Relaxed structures from a DFT study of these cases:
- CF3C2H4SH adsorbed on amorphous SiO2 with 4.1 OH per nm²
- the reaction OH* + CF3C2H4SH → C3H4F3S* + H2O on amorphous SiO2 with 4.1 OH per nm²
- the reaction CF3C2H4SH → C3H4F3S* + H* (by S-H scission, opening one of the surface's Si-O bonds) on amorphous SiO2 with 4.1 OH per nm²

They can include metastable forms and reference structures, such as a clean host or a free molecule. Learned potentials proposed many of the starting structures, and made any amorphous part.

A slab (C3F3H17O60SSi29), relaxed in r2SCAN+rVV10 with the first 34 atoms held:
113
Lattice="12.0481 0 0 -0.1842 12.0409 0 0 0 30" pbc="T T F"
H 6.495 8.504 6
H 1.397 2.37 6.221
H 5.891 4.253 6.189
H 11.44 11.547 6.236
O 0.269 11.59 6.618
O 0.771 2.226 6.933
O 8.161 3.645 7.092
H 10.634 4.226 7.212
Si 6.606 3.958 7.436
Si 6.571 8.685 7.449
Si 0.771 0.764 7.654
O 7.192 10.182 7.744
H 2.94 4.14 7.884
Si 9.444 3.98 8.027
O 5.941 2.668 8.148
O 7.549 7.546 8.092
O 5.076 8.57 8.086
O 2.237 0.405 8.21
O 6.488 5.182 8.481
O 9.145 0.083 8.704
O 11.695 0.874 8.784
O 9.067 5.368 8.81
O 3.884 10.753 8.875
O 9.703 2.679 8.951
Si 7.654 6.183 8.968
Si 7.948 10.878 9
Si 3.326 0.06 9.346
Si 10.2 1.178 9.301
Si 4.285 9.267 9.312
O 8.806 9.659 9.647
O 2.968 8.441 9.835
O 6.863 11.426 10.101
O 5.329 9.28 10.562
O 2.308 11.819 10.685
Si 3.019 4.296 9.329
O 3.023 5.893 9.453
O 4.47 1.164 9.661
Si 5.366 2.514 9.668
O 4.385 3.745 9.99
O 1.809 3.596 10.154
O 7.325 6.42 10.536
Si 2.853 7.018 10.569
O 6.533 2.617 10.802
O 10.346 1.092 10.902
Si 9.195 9.476 11.217
O 1.407 6.773 11.267
O 11.729 3.269 11.543
O 10.675 10.012 11.511
O 4.134 7.029 11.576
Si 1.295 3.315 11.666
O 9.005 7.962 11.715
Si 7.106 11.493 11.704
O 9.041 3.179 11.775
Si 10.45 2.36 11.917
Si 4.966 8.396 11.909
Si 7.607 2.437 12.007
Si 7.662 7.079 11.967
Si 2.008 0.286 12.137
O 7.959 0.862 12.051
O 8.172 10.359 12.105
O 1.953 1.92 12.22
O 0.333 11.795 12.385
O 6.411 7.991 12.493
O 1.684 4.571 12.646
Si 1.184 6.126 12.744
O 5.859 11.323 12.722
O 3.98 9.26 12.85
Si 11.411 10.595 12.826
O 7.955 6.042 13.164
O 2.776 11.633 13.259
O 10.722 1.833 13.408
O 11.725 6.146 13.359
O 0.215 9.339 13.383
O 7.109 2.778 13.508
O 1.968 7.205 13.687
Si 3.373 10.28 13.946
O 10.356 11.252 13.892
Si 1.174 8.468 14.364
Si 5.956 11.286 14.372
Si 10.295 0.725 14.508
H 8.019 10.415 14.517
F 3.955 4.468 14.556
Si 8.261 6.424 14.727
H 3.056 1.891 14.775
O 9.719 7.161 14.763
O 6.215 0.742 14.936
O 8.747 1.029 14.85
Si 7.355 1.889 14.872
Si 11.22 6.606 14.855
O 2.289 9.509 14.878
O 7.13 10.275 14.865
O 4.568 10.696 14.938
H 7.026 8.277 15.152
O 7.127 7.343 15.386
O 0.17 7.766 15.43
H 1.633 2.617 15.508
O 8.393 5.054 15.598
C 2.608 2.177 15.726
C 3.5 4.512 15.818
F 2.227 5.032 15.751
O 11.148 0.91 15.86
H 9.288 4.893 15.936
O 11.161 5.33 15.867
H 12.015 0.492 15.958
H 7.486 3.72 16.081
H -0.068 4.908 16.137
O 7.155 2.803 16.167
H 3.158 12.026 16.382
H 4.523 2.815 16.539
C 3.49 3.163 16.482
F 4.236 5.405 16.486
S 2.232 0.679 16.686
H 3.125 3.309 17.5

A slab (C3F3H17O60SSi29), relaxed in r2SCAN+rVV10 with the first 34 atoms held:
113
Lattice="12.0481 0 0 -0.1842 12.0409 0 0 0 30" pbc="T T F"
H 6.495 8.504 6
H 1.397 2.37 6.221
H 5.891 4.253 6.189
H 11.44 11.547 6.236
O 0.269 11.59 6.618
O 0.771 2.226 6.933
O 8.161 3.645 7.092
H 10.634 4.226 7.212
Si 6.606 3.958 7.436
Si 6.571 8.685 7.449
Si 0.771 0.764 7.654
O 7.192 10.182 7.744
H 2.94 4.14 7.884
Si 9.444 3.98 8.027
O 5.941 2.668 8.148
O 7.549 7.546 8.092
O 5.076 8.57 8.086
O 2.237 0.405 8.21
O 6.488 5.182 8.481
O 9.145 0.083 8.704
O 11.695 0.874 8.784
O 9.067 5.368 8.81
O 3.884 10.753 8.875
O 9.703 2.679 8.951
Si 7.654 6.183 8.968
Si 7.948 10.878 9
Si 3.326 0.06 9.346
Si 10.2 1.178 9.301
Si 4.285 9.267 9.312
O 8.806 9.659 9.647
O 2.968 8.441 9.835
O 6.863 11.426 10.101
O 5.329 9.28 10.562
O 2.308 11.819 10.685
Si 3.016 4.296 9.33
O 3.015 5.891 9.461
O 4.47 1.164 9.661
Si 5.367 2.514 9.668
O 4.383 3.745 9.99
O 1.807 3.594 10.155
O 7.319 6.423 10.533
Si 2.853 7.02 10.573
O 6.534 2.623 10.8
O 10.347 1.092 10.902
Si 9.198 9.473 11.216
O 1.409 6.785 11.278
O 11.727 3.27 11.547
O 10.678 10.007 11.51
O 4.136 7.029 11.579
Si 1.292 3.311 11.665
O 9.003 7.959 11.712
Si 7.106 11.486 11.705
O 9.043 3.173 11.789
Si 10.452 2.353 11.924
Si 4.964 8.401 11.912
O 7.953 0.86 12.044
Si 7.605 2.434 12.008
Si 7.658 7.079 11.965
Si 2.012 0.281 12.141
O 8.18 10.36 12.105
O 1.954 1.918 12.221
O 0.338 11.787 12.382
O 6.41 7.995 12.492
O 1.686 4.572 12.647
Si 1.167 6.124 12.744
O 5.863 11.302 12.722
Si 11.42 10.584 12.825
O 3.968 9.256 12.851
O 7.94 6.032 13.154
O 11.705 6.16 13.336
O 2.774 11.629 13.266
O 10.741 1.818 13.409
O 0.226 9.322 13.367
O 7.093 2.769 13.505
O 1.964 7.169 13.719
O 10.378 11.241 13.904
Si 3.369 10.275 13.957
Si 1.164 8.454 14.369
Si 5.96 11.259 14.373
Si 10.296 0.716 14.51
H 8.022 10.389 14.529
H 3.429 3.502 14.687
Si 8.25 6.411 14.72
O 9.694 7.175 14.742
O 8.741 1.007 14.813
Si 11.189 6.597 14.842
O 6.227 0.72 14.925
Si 7.358 1.874 14.865
H 1.922 2.615 14.858
O 2.282 9.494 14.879
O 7.131 10.246 14.867
O 4.57 10.683 14.939
H 7.014 8.253 15.171
C 2.75 3.058 15.411
O 7.098 7.311 15.378
O 0.148 7.754 15.423
H 4.102 1.388 15.566
O 8.4 5.04 15.582
H 2.617 5.436 15.725
O 11.121 5.31 15.824
O 11.092 0.924 15.889
H 9.31 4.882 15.894
H 11.977 0.576 16.02
F 1.852 0.302 16.063
H 7.511 3.697 16.084
H 11.964 4.866 16.054
C 3.491 2.006 16.225
O 7.173 2.782 16.163
S 2.102 4.428 16.449
C 2.574 1.07 16.953
H 4.163 2.463 16.953
F 3.23 0.216 17.737
F 1.655 1.703 17.706

A slab (C3F3H17O60SSi29), relaxed in r2SCAN+rVV10 with the first 34 atoms held:
113
Lattice="12.0481 0 0 -0.1842 12.0409 0 0 0 30" pbc="T T F"
H 6.495 8.504 6
H 1.397 2.37 6.221
H 5.891 4.253 6.189
H 11.44 11.547 6.236
O 0.269 11.59 6.618
O 0.771 2.226 6.933
O 8.161 3.645 7.092
H 10.634 4.226 7.212
Si 6.606 3.958 7.436
Si 6.571 8.685 7.449
Si 0.771 0.764 7.654
O 7.192 10.182 7.744
H 2.94 4.14 7.884
Si 9.444 3.98 8.027
O 5.941 2.668 8.148
O 7.549 7.546 8.092
O 5.076 8.57 8.086
O 2.237 0.405 8.21
O 6.488 5.182 8.481
O 9.145 0.083 8.704
O 11.695 0.874 8.784
O 9.067 5.368 8.81
O 3.884 10.753 8.875
O 9.703 2.679 8.951
Si 7.654 6.183 8.968
Si 7.948 10.878 9
Si 3.326 0.06 9.346
Si 10.2 1.178 9.301
Si 4.285 9.267 9.312
O 8.806 9.659 9.647
O 2.968 8.441 9.835
O 6.863 11.426 10.101
O 5.329 9.28 10.562
O 2.308 11.819 10.685
Si 3.019 4.299 9.329
O 3.039 5.896 9.453
O 4.47 1.161 9.658
Si 5.362 2.511 9.662
O 4.381 3.74 9.991
O 1.803 3.614 10.157
O 7.315 6.458 10.52
Si 2.86 7.019 10.567
O 6.538 2.612 10.778
O 10.349 1.098 10.902
Si 9.176 9.484 11.225
O 1.411 6.776 11.257
O 11.727 3.282 11.547
O 10.647 10.04 11.517
O 4.132 7.036 11.586
O 9.036 3.179 11.748
Si 1.292 3.324 11.669
O 9.006 7.97 11.746
Si 7.088 11.506 11.708
Si 10.446 2.369 11.917
Si 4.981 8.395 11.92
Si 7.603 2.444 11.989
Si 7.676 7.065 11.965
Si 1.996 0.293 12.13
O 7.958 0.869 12.055
O 8.134 10.35 12.109
O 1.957 1.93 12.216
O 0.312 11.825 12.367
O 6.41 7.934 12.527
O 1.686 4.581 12.653
Si 1.174 6.134 12.731
O 5.835 11.361 12.72
Si 11.387 10.635 12.824
O 4.013 9.26 12.879
O 7.999 5.913 13.035
O 2.75 11.625 13.25
O 11.71 6.162 13.328
O 10.731 1.832 13.4
O 0.205 9.382 13.371
O 7.058 2.819 13.463
O 1.935 7.216 13.693
O 10.332 11.281 13.895
Si 3.373 10.291 13.95
Si 1.14 8.494 14.351
H 7.949 10.359 14.401
Si 5.939 11.355 14.377
Si 10.257 0.756 14.511
F 4.136 4.428 14.544
Si 8.587 5.631 14.513
O 9.289 4.171 14.58
H 2.935 1.997 14.742
O 8.718 1.102 14.844
Si 7.333 1.968 14.849
O 6.181 0.825 14.915
Si 11.295 6.511 14.885
O 9.703 6.759 14.902
O 2.281 9.509 14.872
O 7.121 10.387 14.89
O 4.543 10.766 14.944
H 10.065 4.084 15.151
O 0.105 7.802 15.402
H 6.58 6.123 15.479
H 1.627 2.768 15.63
O 7.383 5.613 15.606
C 2.587 2.259 15.74
C 3.722 4.489 15.818
F 2.523 5.152 15.805
O 11.579 5.228 15.849
O 11.094 0.941 15.874
H 11.981 0.563 15.957
O 7.098 2.883 16.144
H 7.221 3.843 16.075
H 0.427 5.09 16.167
H 3.291 0.041 16.311
H 4.59 2.687 16.473
C 3.596 3.141 16.466
F 4.58 5.292 16.477
S 2.2 0.742 16.664
H 3.292 3.307 17.501

A slab (C3F3H17O60SSi29), relaxed in r2SCAN+rVV10 with the first 34 atoms held:
113
Lattice="12.0481 0 0 -0.1842 12.0409 0 0 0 30" pbc="T T F"
H 6.495 8.504 6
H 1.397 2.37 6.221
H 5.891 4.253 6.189
H 11.44 11.547 6.236
O 0.269 11.59 6.618
O 0.771 2.226 6.933
O 8.161 3.645 7.092
H 10.634 4.226 7.212
Si 6.606 3.958 7.436
Si 6.571 8.685 7.449
Si 0.771 0.764 7.654
O 7.192 10.182 7.744
H 2.94 4.14 7.884
Si 9.444 3.98 8.027
O 5.941 2.668 8.148
O 7.549 7.546 8.092
O 5.076 8.57 8.086
O 2.237 0.405 8.21
O 6.488 5.182 8.481
O 9.145 0.083 8.704
O 11.695 0.874 8.784
O 9.067 5.368 8.81
O 3.884 10.753 8.875
O 9.703 2.679 8.951
Si 7.654 6.183 8.968
Si 7.948 10.878 9
Si 3.326 0.06 9.346
Si 10.2 1.178 9.301
Si 4.285 9.267 9.312
O 8.806 9.659 9.647
O 2.968 8.441 9.835
O 6.863 11.426 10.101
O 5.329 9.28 10.562
O 2.308 11.819 10.685
Si 3.02 4.288 9.328
O 3.024 5.884 9.445
O 4.471 1.163 9.662
Si 5.369 2.512 9.669
O 4.386 3.742 9.993
O 1.812 3.576 10.15
O 7.325 6.417 10.537
Si 2.86 7.013 10.556
O 6.539 2.618 10.799
O 10.352 1.094 10.903
O 1.405 6.77 11.238
Si 9.196 9.471 11.215
O 10.682 9.998 11.499
O 11.736 3.266 11.565
O 4.138 7.021 11.564
Si 1.303 3.302 11.665
O 9.002 7.959 11.714
Si 7.104 11.49 11.705
O 9.046 3.175 11.791
Si 10.454 2.354 11.926
Si 4.962 8.393 11.91
O 7.96 0.861 12.049
Si 7.607 2.435 12.01
Si 7.658 7.078 11.969
Si 2.015 0.268 12.146
O 8.177 10.36 12.102
O 1.952 1.908 12.238
O 0.34 11.771 12.391
O 6.408 7.994 12.489
O 1.716 4.571 12.626
Si 1.183 6.12 12.708
O 5.858 11.319 12.721
O 3.965 9.248 12.844
Si 11.411 10.572 12.821
O 7.95 6.049 13.172
O 11.725 6.122 13.31
O 2.773 11.617 13.272
O 10.726 1.815 13.418
O 0.189 9.308 13.396
O 7.097 2.776 13.507
O 1.966 7.186 13.666
O 10.337 11.233 13.864
Si 3.372 10.261 13.959
F 4.642 5.815 14.423
Si 1.165 8.441 14.363
Si 5.947 11.28 14.374
Si 10.265 0.69 14.485
H 3.178 3.714 14.472
H 8.017 10.417 14.46
Si 8.267 6.451 14.731
O 8.725 1.003 14.831
Si 11.225 6.54 14.822
O 9.744 7.149 14.754
O 6.199 0.74 14.932
Si 7.339 1.882 14.869
H 1.367 2.142 14.914
O 2.275 9.488 14.874
O 7.146 10.29 14.856
O 4.576 10.663 14.938
H 7.079 8.353 15.137
O 7.172 7.42 15.377
O 0.189 7.684 15.419
C 3.079 3.714 15.555
O 8.369 5.092 15.622
H 11.88 4.558 15.746
H 2.276 5.72 15.665
C 4.372 5.859 15.746
O 11.191 0.768 15.81
O 11.162 5.222 15.771
H 9.282 4.896 15.893
S 1.475 2.946 15.981
H 3.882 3.12 15.991
H 7.477 3.729 16.071
C 3.094 5.136 16.088
F 4.294 7.155 16.096
O 7.22 2.789 16.174
F 5.428 5.319 16.382
H 10.866 1.238 16.58
H 2.994 5.159 17.176

A slab (C3F3H17O60SSi29), relaxed in r2SCAN+rVV10 with the first 34 atoms held:
113
Lattice="12.0481 0 0 -0.1842 12.0409 0 0 0 30" pbc="T T F"
H 6.495 8.504 6
H 1.397 2.37 6.221
H 5.891 4.253 6.189
H 11.44 11.547 6.236
O 0.269 11.59 6.618
O 0.771 2.226 6.933
O 8.161 3.645 7.092
H 10.634 4.226 7.212
Si 6.606 3.958 7.436
Si 6.571 8.685 7.449
Si 0.771 0.764 7.654
O 7.192 10.182 7.744
H 2.94 4.14 7.884
Si 9.444 3.98 8.027
O 5.941 2.668 8.148
O 7.549 7.546 8.092
O 5.076 8.57 8.086
O 2.237 0.405 8.21
O 6.488 5.182 8.481
O 9.145 0.083 8.704
O 11.695 0.874 8.784
O 9.067 5.368 8.81
O 3.884 10.753 8.875
O 9.703 2.679 8.951
Si 7.654 6.183 8.968
Si 7.948 10.878 9
Si 3.326 0.06 9.346
Si 10.2 1.178 9.301
Si 4.285 9.267 9.312
O 8.806 9.659 9.647
O 2.968 8.441 9.835
O 6.863 11.426 10.101
O 5.329 9.28 10.562
O 2.308 11.819 10.685
Si 3.014 4.287 9.329
O 3.016 5.885 9.453
O 4.473 1.162 9.66
Si 5.367 2.513 9.668
O 4.382 3.742 9.993
O 1.804 3.58 10.149
O 7.325 6.415 10.537
Si 2.851 7.016 10.561
O 6.537 2.623 10.799
O 10.353 1.095 10.904
O 1.398 6.783 11.248
Si 9.199 9.475 11.216
O 10.684 9.999 11.505
O 11.739 3.265 11.577
O 4.132 7.02 11.572
Si 1.307 3.3 11.669
O 9.003 7.961 11.713
Si 7.104 11.491 11.705
O 9.048 3.177 11.783
Si 10.455 2.353 11.93
Si 4.962 8.395 11.907
O 7.958 0.863 12.046
Si 7.61 2.438 12.006
Si 7.661 7.08 11.965
Si 2.018 0.271 12.149
O 8.177 10.361 12.101
O 1.968 1.911 12.224
O 0.341 11.778 12.392
O 6.405 7.986 12.486
O 1.724 4.578 12.621
Si 1.178 6.12 12.715
O 5.858 11.319 12.721
Si 11.418 10.577 12.825
O 3.973 9.238 12.856
O 7.946 6.052 13.173
O 11.719 6.113 13.326
O 2.783 11.599 13.252
O 10.711 1.817 13.423
O 0.202 9.31 13.392
O 7.106 2.782 13.504
O 1.962 7.177 13.68
O 10.341 11.23 13.871
Si 3.375 10.26 13.962
H 3.457 3.43 14.44
Si 1.169 8.443 14.369
Si 5.946 11.289 14.374
Si 10.273 0.687 14.495
H 4.525 6.005 14.495
H 8.031 10.465 14.511
Si 8.249 6.477 14.729
O 8.725 0.998 14.832
Si 11.209 6.565 14.824
O 9.728 7.172 14.754
O 6.197 0.751 14.926
Si 7.346 1.885 14.865
O 2.282 9.485 14.88
O 7.147 10.301 14.861
O 4.579 10.668 14.94
F 0.939 3.156 15.114
H 7.087 8.404 15.12
F 2.153 1.366 15.31
O 7.144 7.46 15.338
O 0.176 7.701 15.42
C 3.269 3.438 15.516
O 8.326 5.134 15.645
H 2.271 5.367 15.566
H 11.793 4.564 15.702
O 11.185 0.732 15.825
C 2.034 2.618 15.757
O 11.128 5.256 15.794
S 4.602 5.88 15.832
H 9.23 4.935 15.937
H 4.104 2.932 16.006
C 3.116 4.861 16.036
H 7.434 3.744 16.061
O 7.223 2.795 16.169
H 10.98 1.36 16.518
F 1.69 2.558 17.057
H 2.933 4.851 17.112

A slab (C3F3H17O60SSi29), relaxed in r2SCAN+rVV10 with the first 34 atoms held:
113
Lattice="12.0481 0 0 -0.1842 12.0409 0 0 0 30" pbc="T T F"
H 6.495 8.504 6
H 1.397 2.37 6.221
H 5.891 4.253 6.189
H 11.44 11.547 6.236
O 0.269 11.59 6.618
O 0.771 2.226 6.933
O 8.161 3.645 7.092
H 10.634 4.226 7.212
Si 6.606 3.958 7.436
Si 6.571 8.685 7.449
Si 0.771 0.764 7.654
O 7.192 10.182 7.744
H 2.94 4.14 7.884
Si 9.444 3.98 8.027
O 5.941 2.668 8.148
O 7.549 7.546 8.092
O 5.076 8.57 8.086
O 2.237 0.405 8.21
O 6.488 5.182 8.481
O 9.145 0.083 8.704
O 11.695 0.874 8.784
O 9.067 5.368 8.81
O 3.884 10.753 8.875
O 9.703 2.679 8.951
Si 7.654 6.183 8.968
Si 7.948 10.878 9
Si 3.326 0.06 9.346
Si 10.2 1.178 9.301
Si 4.285 9.267 9.312
O 8.806 9.659 9.647
O 2.968 8.441 9.835
O 6.863 11.426 10.101
O 5.329 9.28 10.562
O 2.308 11.819 10.685
Si 3.01 4.286 9.328
O 2.985 5.881 9.472
O 4.469 1.166 9.662
Si 5.365 2.516 9.669
O 4.384 3.75 9.989
O 1.806 3.552 10.133
O 7.319 6.419 10.535
Si 2.837 7.022 10.573
O 6.526 2.623 10.811
O 10.346 1.091 10.902
Si 9.197 9.473 11.217
O 1.386 6.815 11.272
O 11.729 3.27 11.543
O 10.679 10.001 11.513
O 4.125 7.023 11.575
Si 1.295 3.303 11.652
O 8.998 7.959 11.715
Si 7.104 11.484 11.706
O 9.04 3.174 11.784
Si 10.451 2.356 11.918
Si 4.955 8.397 11.908
O 7.953 0.858 12.047
Si 7.605 2.432 12.013
Si 7.653 7.081 11.964
Si 2.014 0.277 12.144
O 8.179 10.36 12.103
O 1.953 1.916 12.228
O 0.342 11.778 12.387
O 6.399 7.988 12.491
O 1.706 4.587 12.588
Si 1.166 6.127 12.73
O 5.86 11.301 12.722
O 3.957 9.251 12.842
Si 11.42 10.577 12.83
O 7.935 6.04 13.162
O 2.777 11.627 13.27
O 10.736 1.825 13.405
O 11.712 6.119 13.351
O 0.214 9.311 13.382
O 7.11 2.763 13.518
O 1.959 7.169 13.706
O 10.374 11.243 13.899
Si 3.369 10.269 13.956
H 3.753 2.543 14.271
H 3.544 5.006 14.397
Si 1.167 8.444 14.376
Si 5.958 11.258 14.374
Si 10.307 0.719 14.506
H 5.21 4.454 14.591
H 8.038 10.436 14.569
Si 8.246 6.433 14.723
O 8.751 0.981 14.83
Si 11.2 6.579 14.849
O 9.706 7.16 14.756
O 6.228 0.715 14.929
Si 7.372 1.857 14.876
O 2.277 9.496 14.879
O 7.139 10.249 14.863
O 4.578 10.658 14.935
C 4.227 4.48 15.062
H 7.049 8.319 15.14
C 3.78 3.035 15.247
F 1.454 3.603 15.245
O 7.107 7.374 15.355
O 0.152 7.735 15.426
O 8.341 5.073 15.607
F 2.004 1.555 15.712
O 11.108 5.293 15.841
H 0.036 0.94 15.877
O 11.124 0.929 15.875
H 4.48 2.487 15.88
C 2.417 2.848 15.851
H 9.239 4.893 15.935
H 11.867 4.716 15.967
H 7.462 3.693 16.112
O 7.195 2.757 16.179
H 5.184 6.336 16.181
S 4.368 5.376 16.649
F 2.353 3.134 17.153

A slab (H12O60Si29), relaxed in r2SCAN+rVV10 with the first 34 atoms held:
101
Lattice="12.0481 0 0 -0.1842 12.0409 0 0 0 30" pbc="T T F"
H 6.495 8.504 6
H 1.397 2.37 6.221
H 5.891 4.253 6.189
H 11.44 11.547 6.236
O 0.269 11.59 6.618
O 0.771 2.226 6.933
O 8.161 3.645 7.092
H 10.634 4.226 7.212
Si 6.606 3.958 7.436
Si 6.571 8.685 7.449
Si 0.771 0.764 7.654
O 7.192 10.182 7.744
H 2.94 4.14 7.884
Si 9.444 3.98 8.027
O 5.941 2.668 8.148
O 7.549 7.546 8.092
O 5.076 8.57 8.086
O 2.237 0.405 8.21
O 6.488 5.182 8.481
O 9.145 0.083 8.704
O 11.695 0.874 8.784
O 9.067 5.368 8.81
O 3.884 10.753 8.875
O 9.703 2.679 8.951
Si 7.654 6.183 8.968
Si 7.948 10.878 9
Si 3.326 0.06 9.346
Si 10.2 1.178 9.301
Si 4.285 9.267 9.312
O 8.806 9.659 9.647
O 2.968 8.441 9.835
O 6.863 11.426 10.101
O 5.329 9.28 10.562
O 2.308 11.819 10.685
Si 3.012 4.296 9.33
O 3.017 5.893 9.462
O 4.469 1.163 9.658
Si 5.361 2.514 9.664
O 4.378 3.743 9.989
O 1.799 3.605 10.157
O 7.309 6.462 10.517
Si 2.857 7.022 10.572
O 6.534 2.617 10.785
O 10.349 1.097 10.901
Si 9.18 9.481 11.221
O 1.413 6.797 11.281
O 10.658 10.027 11.506
O 11.724 3.284 11.555
O 4.136 7.033 11.583
Si 1.291 3.319 11.67
O 9.003 7.969 11.744
Si 7.089 11.501 11.708
O 9.034 3.174 11.757
Si 10.445 2.365 11.919
Si 4.977 8.398 11.92
Si 7.598 2.441 11.996
Si 7.67 7.07 11.961
Si 2.004 0.291 12.134
O 7.954 0.867 12.052
O 8.15 10.357 12.107
O 1.952 1.925 12.214
O 0.321 11.813 12.366
O 6.407 7.942 12.528
O 1.691 4.581 12.648
Si 1.176 6.129 12.741
O 5.842 11.339 12.723
Si 11.404 10.614 12.81
O 3.992 9.253 12.872
O 7.991 5.914 13.027
O 11.711 6.159 13.339
O 0.223 9.356 13.348
O 2.748 11.62 13.261
O 10.738 1.813 13.397
O 7.062 2.806 13.476
O 1.942 7.186 13.732
O 10.358 11.253 13.899
Si 3.378 10.29 13.957
Si 1.149 8.485 14.352
H 7.966 10.35 14.408
Si 5.949 11.329 14.382
Si 10.265 0.73 14.496
Si 8.585 5.648 14.503
O 9.294 4.194 14.556
O 8.73 1.071 14.829
O 6.207 0.795 14.919
Si 7.346 1.943 14.856
Si 11.28 6.528 14.884
O 9.69 6.795 14.875
O 2.276 9.511 14.877
O 7.131 10.349 14.884
O 4.559 10.731 14.944
H 10.013 4.085 15.192
O 0.097 7.814 15.405
O 7.388 5.63 15.607
H 6.776 6.367 15.667
O 11.1 0.918 15.869
O 11.533 5.255 15.87
H 11.902 0.413 16.003
H 7.198 3.816 16.08
O 7.191 2.853 16.163
H 0.325 5.151 16.319

A slab (C3F3H15O59SSi29), relaxed in r2SCAN+rVV10 with the first 34 atoms held:
110
Lattice="12.0481 0 0 -0.1842 12.0409 0 0 0 30" pbc="T T F"
H 6.495 8.504 6
H 1.397 2.37 6.221
H 5.891 4.253 6.189
H 11.44 11.547 6.236
O 0.269 11.59 6.618
O 0.771 2.226 6.933
O 8.161 3.645 7.092
H 10.634 4.226 7.212
Si 6.606 3.958 7.436
Si 6.571 8.685 7.449
Si 0.771 0.764 7.654
O 7.192 10.182 7.744
H 2.94 4.14 7.884
Si 9.444 3.98 8.027
O 5.941 2.668 8.148
O 7.549 7.546 8.092
O 5.076 8.57 8.086
O 2.237 0.405 8.21
O 6.488 5.182 8.481
O 9.145 0.083 8.704
O 11.695 0.874 8.784
O 9.067 5.368 8.81
O 3.884 10.753 8.875
O 9.703 2.679 8.951
Si 7.654 6.183 8.968
Si 7.948 10.878 9
Si 3.326 0.06 9.346
Si 10.2 1.178 9.301
Si 4.285 9.267 9.312
O 8.806 9.659 9.647
O 2.968 8.441 9.835
O 6.863 11.426 10.101
O 5.329 9.28 10.562
O 2.308 11.819 10.685
Si 3.012 4.296 9.331
O 3.024 5.892 9.459
O 4.471 1.162 9.657
Si 5.362 2.513 9.664
O 4.377 3.742 9.992
O 1.798 3.608 10.16
O 7.308 6.463 10.515
Si 2.855 7.02 10.57
O 6.531 2.622 10.79
O 10.337 1.094 10.903
Si 9.192 9.485 11.219
O 1.402 6.786 11.26
O 10.67 10.025 11.501
O 11.722 3.272 11.555
O 4.135 7.028 11.583
Si 1.288 3.312 11.672
O 9.012 7.972 11.739
Si 7.086 11.494 11.708
O 9.03 3.169 11.771
Si 10.441 2.358 11.926
Si 4.977 8.398 11.918
Si 7.591 2.443 12.006
Si 7.678 7.077 11.953
Si 2.007 0.285 12.141
O 7.931 0.866 12.074
O 8.159 10.359 12.103
O 1.961 1.924 12.216
O 0.322 11.814 12.367
O 6.413 7.944 12.516
O 1.679 4.583 12.649
Si 1.146 6.133 12.724
O 5.834 11.304 12.708
Si 11.402 10.618 12.817
O 3.99 9.237 12.877
O 8.007 5.903 13.003
O 11.681 6.16 13.321
O 2.755 11.606 13.257
O 10.727 1.821 13.41
O 0.207 9.359 13.37
O 7.047 2.823 13.485
O 1.92 7.183 13.708
H 5.762 5.377 13.775
O 10.326 11.264 13.865
Si 3.373 10.275 13.965
H 7.945 10.295 14.33
Si 1.137 8.478 14.364
Si 5.946 11.308 14.369
Si 10.252 0.722 14.497
H 3.589 4.728 14.464
Si 8.51 5.706 14.53
H 5.012 6.78 14.543
O 9.175 4.224 14.668
C 5.412 5.783 14.721
O 8.722 1.091 14.849
O 6.184 0.787 14.874
Si 7.322 1.932 14.854
Si 11.272 6.507 14.883
O 9.681 6.781 14.915
O 2.277 9.49 14.878
O 7.156 10.373 14.875
O 4.563 10.71 14.943
H 9.983 4.174 15.201
C 4.326 4.866 15.26
O 0.092 7.786 15.405
H 4.716 3.883 15.533
O 11.177 0.791 15.82
O 11.538 5.21 15.833
S 6.865 5.995 15.846
O 7.104 2.791 16.189
H 7.207 3.755 16.184
H 0.374 5.053 16.183
F 3.238 6.702 16.315
C 3.578 5.407 16.451
H 10.852 1.268 16.584
F 2.405 4.721 16.623
F 4.259 5.293 17.596
